Relaxed crystal structures

BaC2 (C2/m), relaxed in r2SCAN+rVV10:
{"group": "I2/m", "cell": {"a": 4.394, "b": 4.352, "c": 7.197, "beta": 95.97}, "sites": [["Ba", "2a", 0, 0, 0], ["C", "4i", -0.0274, 0, 0.5839]]}

LaRhC2 (P41), relaxed in r2SCAN+rVV10:
{"group": "P4_1", "cell": {"a": 3.966, "c": 15.29}, "sites": [["La", "4a", 0.3507, 0.349, 0], ["Rh", "4a", 0.1594, 0.852, 0.1561], ["C", "4a", 0.8525, 0.8323, 0.0408], ["C", "4a", 0.6553, 0.8453, 0.1126]]}

LaIrC2 (P41), relaxed in r2SCAN+rVV10:
{"group": "P4_1", "cell": {"a": 3.984, "c": 15.214}, "sites": [["La", "4a", 0.3485, 0.35, 0], ["Ir", "4a", 0.1561, 0.8494, 0.1552], ["C", "4a", 0.8519, 0.8289, 0.0399], ["C", "4a", 0.653, 0.8424, 0.1135]]}

SrNiC2 (P41), relaxed in r2SCAN:
{"group": "P4_1", "cell": {"a": 3.9, "c": 14.546}, "sites": [["Sr", "4a", 0.3527, 0.356, 0], ["Ni", "4a", 0.1452, 0.8605, 0.1552], ["C", "4a", 0.8535, 0.8522, 0.041], ["C", "4a", 0.6492, 0.8565, 0.1137]]}

BaPdC2 (P41), relaxed in r2SCAN+rVV10:
{"group": "P4_1", "cell": {"a": 4.212, "c": 15.739}, "sites": [["Ba", "4a", 0.3351, 0.3364, 0], ["Pd", "4a", 0.1632, 0.8409, 0.1571], ["C", "4a", 0.8408, 0.8304, 0.045], ["C", "4a", 0.6601, 0.8358, 0.1119]]}

BaNiC2 (P41), relaxed in r2SCAN+rVV10:
{"group": "P4_1", "cell": {"a": 4.099, "c": 14.698}, "sites": [["Ba", "4a", 0.3486, 0.3505, 0], ["Ni", "4a", 0.1468, 0.8577, 0.1549], ["C", "4a", 0.857, 0.8457, 0.0409], ["C", "4a", 0.6672, 0.8517, 0.1132]]}

AcCoC2 (P41), relaxed in r2SCAN:
{"group": "P4_1", "cell": {"a": 3.984, "c": 14.646}, "sites": [["Ac", "4a", 0.3478, 0.3473, 0], ["Co", "4a", 0.1503, 0.8532, 0.1529], ["C", "4a", 0.8588, 0.8389, 0.0384], ["C", "4a", 0.6593, 0.8489, 0.1139]]}

AcCoC2 (P41), relaxed in r2SCAN+rVV10:
{"group": "P4_1", "cell": {"a": 3.97, "c": 14.61}, "sites": [["Ac", "4a", 0.3481, 0.3471, 0], ["Co", "4a", 0.1505, 0.8534, 0.1528], ["C", "4a", 0.8591, 0.8387, 0.0383], ["C", "4a", 0.6585, 0.849, 0.114]]}

AcRhC2 (P41), relaxed in r2SCAN:
{"group": "P4_1", "cell": {"a": 4.092, "c": 15.451}, "sites": [["Ac", "4a", 0.3398, 0.3397, 0], ["Rh", "4a", 0.1611, 0.8417, 0.1556], ["C", "4a", 0.8476, 0.8259, 0.0419], ["C", "4a", 0.6595, 0.8373, 0.1132]]}

Ac2CTe (R-3m), relaxed in r2SCAN:
{"group": "R-3m", "cell": {"a": 4.277, "c": 23.168}, "sites": [["Ac", "6c", 0, 0, 0.2683], ["Te", "3b", 0, 0, 0.5], ["C", "3a", 0, 0, 0]]}

Lu4C3 (I-43d), relaxed in r2SCAN+rVV10:
{"group": "I-43d", "cell": {"a": 7.559}, "sites": [["Lu", "16c", 0.0472, 0.0472, 0.0472], ["C", "12a", 0.375, 0, 0.25]]}

Ba2C3 (C2/m), relaxed in r2SCAN:
{"group": "C2/m", "cell": {"a": 6.208, "b": 6.061, "c": 5.707, "beta": 104.45}, "sites": [["Ba", "4i", 0.6843, 0, 0.2752], ["C", "2a", 0, 0, 0], ["C", "4i", 0.1609, 0, 0.2052]]}

Ba2C3 (C2/m), relaxed in r2SCAN+rVV10:
{"group": "C2/m", "cell": {"a": 10.788, "b": 4.135, "c": 4.571, "beta": 95.6}, "sites": [["Ba", "4i", 0.3684, 0, 0.2823], ["C", "2a", 0, 0, 0], ["C", "4i", 0.1026, 0, 0.1879]]}

BaAcCoNiC4 (P41), relaxed in r2SCAN+rVV10:
{"group": "P4_1", "cell": {"a": 5.699, "c": 14.638}, "sites": [["Ba", "4a", 0.3454, 0.0064, 0], ["Ac", "4a", 0.8488, 0.4963, 0.0004], ["Ni", "4a", 0.4966, 0.3614, 0.155], ["Co", "4a", 1.0054, 0.8433, 0.1532], ["C", "4a", 0.8472, -0.0157, 0.0379], ["C", "4a", 0.3514, 0.5019, 0.0421], ["C", "4a", 0.7596, 0.0806, 0.1145], ["C", "4a", 0.2453, 0.6074, 0.1122]]}

BaAc3Co3NiC8 (P41), relaxed in r2SCAN+rVV10:
{"group": "P4_1", "cell": {"a": 8.004, "c": 14.623}, "sites": [["Ba", "4a", 0.6743, 0.1737, 0], ["Ac", "4a", 0.172, 0.1713, -0.0028], ["Ac", "4a", 0.1711, 0.6783, -0.0017], ["Ac", "4a", 0.6792, 0.6778, 0.0013], ["Ni", "4a", 0.567, 0.4291, 0.1542], ["Co", "4a", 0.0842, 0.4255, 0.1518], ["Co", "4a", 0.0774, 0.9285, 0.1507], ["Co", "4a", 0.5698, 0.9282, 0.1527], ["C", "4a", 0.4251, 0.4291, 0.0401], ["C", "4a", 0.9331, 0.4224, 0.0366], ["C", "4a", 0.4283, 0.9148, 0.0378], ["C", "4a", 0.9313, 0.9184, 0.0376], ["C", "4a", 0.319, 0.4267, 0.1108], ["C", "4a", 0.8406, 0.4238, 0.1137], ["C", "4a", 0.3278, 0.9234, 0.1127], ["C", "4a", 0.8326, 0.9267, 0.113]]}
